Relaxed structures: P4/nmm ThOSe(001) on Cmce LaOS(201)

3 cells of ThOSe(001) on 1 of LaOS(201), with [110] along [010]; the film is strained by +4.0% and +3.7% in the plane and −3.8% along its normal. The learned potential PET-MAD placed the film on the substrate, for up to three pairs of terminations. DFT then relaxed up to 6 Å on each side of the interface, with the rest of the substrate held and the rest of the film rigid, and the same atoms of each slab alone.

The interface (18 La, 42 O, 18 S, 24 Se and 24 Th atoms), relaxed in r2SCAN+rVV10:
126
Lattice="5.9275 0 0 -2.9637 8.8638 0 0 0 60.48" pbc="T T F"
S 4.667 0.843 7.028
O 1.775 4.88 7.125
La 0.291 3.347 7.526
S 0.141 0.544 8.553
La 2.875 5.381 8.91
O 4.566 3.624 9.148
O 1.632 3.463 9.413
La 3.195 1.593 9.578
S 0.786 7.49 9.79
S -0.757 6.521 10.863
La 0.094 3.405 11.19
O 1.579 1.47 11.42
O 4.525 1.611 11.508
La 2.972 8.54 11.776
S 2.227 5.52 11.992
S 3.703 4.492 13.102
La 2.964 1.43 13.336
O -1.514 8.43 13.652
O 1.45 8.43 13.652
La 0 6.566 13.968
S 0.739 3.503 14.203
S -0.739 2.513 15.305
La 2.964 8.315 15.539
O -1.45 6.451 15.855
O 1.514 6.451 15.855
La 2.964 4.587 16.172
S 2.224 1.524 16.406
S 3.703 0.535 17.508
La 0 6.336 17.743
O 1.45 4.472 18.059
O 4.413 4.472 18.059
La 0 2.608 18.375
S -2.224 8.409 18.609
S 2.224 7.42 19.711
La 2.964 4.357 19.946
O 1.514 2.494 20.262
O 4.478 2.494 20.262
La 2.964 0.629 20.578
S -0.739 6.431 20.812
S 0.691 5.423 21.981
La 0.013 2.39 22.164
O 1.452 0.482 22.474
O 4.397 0.473 22.466
La 2.927 7.475 22.726
S 3.752 4.449 23.064
S 2.167 3.524 24.096
La 2.936 0.457 24.322
O -1.461 7.33 24.607
O 1.411 7.342 24.739
S -0.56 2.369 25.139
La -0.109 5.415 25.139
S 0.854 1.413 26.377
La 3.039 7.407 26.355
O -1.498 5.642 27.09
Se 1.442 5.463 28.172
Se 4.286 2.3 28.434
Se -1.298 8.385 28.593
Th -1.486 5.332 29.284
Th 1.433 2.403 29.576
Th 1.434 8.361 29.869
O -0.007 3.898 30.738
O 2.871 3.903 30.775
O 2.93 6.842 30.82
O -0.007 0.956 30.882
O 0.025 6.819 30.878
O 2.919 0.954 30.962
Th 4.396 2.504 32.063
Th 1.46 5.338 32.065
Th -1.512 8.281 32.129
Se 1.45 2.42 33.249
Se -1.514 5.374 33.249
Se 1.45 8.329 33.249
Se 4.414 2.419 35.16
Se 1.45 5.373 35.16
Se -1.513 8.328 35.16
Th 1.451 2.416 36.333
Th -1.512 5.371 36.333
Th 1.451 8.325 36.333
O -0.032 0.942 37.59
O 2.932 0.942 37.593
O -0.032 3.897 37.593
O 2.931 3.896 37.59
O -0.032 6.851 37.59
O 2.932 6.851 37.593
Th 4.416 2.42 38.844
Th 1.452 5.375 38.844
Th -1.511 8.329 38.844
Se 1.45 2.42 40.021
Se -1.514 5.374 40.021
Se 1.45 8.329 40.021
Se 4.414 2.419 41.932
Se 1.45 5.373 41.932
Se -1.513 8.328 41.932
Th 1.451 2.416 43.105
Th -1.512 5.371 43.105
Th 1.451 8.325 43.105
O -0.032 0.942 44.362
O 2.932 0.942 44.365
O -0.032 3.897 44.365
O 2.931 3.896 44.362
O -0.032 6.851 44.362
O 2.932 6.851 44.365
Th 4.416 2.42 45.616
Th 1.452 5.375 45.616
Th -1.511 8.329 45.616
Se 1.45 2.42 46.793
Se -1.514 5.374 46.793
Se 1.45 8.329 46.793
Se 4.414 2.419 48.704
Se 1.45 5.373 48.704
Se -1.513 8.328 48.704
Th 1.45 2.416 49.858
Th -1.514 5.37 49.858
Th 1.45 8.325 49.858
O -0.028 0.941 51.094
O 2.932 0.941 51.096
O -0.032 3.896 51.096
O 2.935 3.896 51.094
O -0.028 6.851 51.094
O 2.932 6.85 51.096
Th 4.415 2.418 52.292
Th 1.452 5.373 52.292
Th -1.512 8.328 52.292
Se 1.445 2.422 53.52
Se -1.519 5.377 53.52
Se 1.445 8.331 53.52

The strained slab of P4/nmm ThOSe(001) alone (24 O, 24 Se and 24 Th atoms), relaxed in r2SCAN+rVV10:
72
Lattice="5.9275 0 0 -2.9637 8.8638 0 0 0 38.4" pbc="T T F"
Se 4.385 2.402 6.593
Se 1.421 5.358 6.594
Se -1.542 8.312 6.594
Th 1.422 2.403 7.845
Th -1.542 5.357 7.845
Th 1.421 8.312 7.845
O -0.061 0.925 9.079
O 2.904 0.925 9.078
O -0.06 3.879 9.078
O 2.903 3.88 9.079
O -0.061 6.835 9.079
O 2.904 6.834 9.079
Th 4.386 2.402 10.316
Th 1.422 5.357 10.316
Th -1.542 8.311 10.316
Se 1.422 2.402 11.474
Se -1.542 5.357 11.474
Se 1.422 8.311 11.474
Se 4.386 2.401 13.385
Se 1.422 5.356 13.385
Se -1.542 8.311 13.385
Th 1.423 2.399 14.558
Th -1.541 5.354 14.558
Th 1.423 8.308 14.558
O -0.061 0.924 15.815
O 2.904 0.924 15.818
O -0.06 3.879 15.818
O 2.903 3.879 15.815
O -0.06 6.834 15.815
O 2.904 6.834 15.818
Th 4.388 2.403 17.069
Th 1.424 5.357 17.069
Th -1.54 8.312 17.069
Se 1.422 2.402 18.246
Se -1.542 5.357 18.246
Se 1.422 8.311 18.246
Se 4.386 2.401 20.157
Se 1.422 5.356 20.157
Se -1.542 8.311 20.157
Th 1.423 2.399 21.329
Th -1.541 5.354 21.329
Th 1.423 8.308 21.329
O -0.061 0.924 22.587
O 2.904 0.924 22.59
O -0.06 3.879 22.59
O 2.903 3.879 22.587
O -0.06 6.834 22.587
O 2.904 6.834 22.59
Th 4.388 2.403 23.841
Th 1.424 5.357 23.841
Th -1.54 8.312 23.841
Se 1.422 2.402 25.018
Se -1.542 5.357 25.018
Se 1.422 8.311 25.018
Se 4.386 2.401 26.928
Se 1.422 5.356 26.928
Se -1.542 8.311 26.928
Th 1.422 2.398 28.083
Th -1.542 5.353 28.083
Th 1.422 8.307 28.083
O -0.056 0.924 29.319
O 2.904 0.924 29.32
O -0.06 3.878 29.32
O 2.907 3.878 29.319
O -0.056 6.833 29.319
O 2.904 6.833 29.32
Th 4.387 2.401 30.517
Th 1.423 5.356 30.517
Th -1.54 8.31 30.517
Se 1.417 2.405 31.745
Se -1.547 5.359 31.745
Se 1.417 8.314 31.745
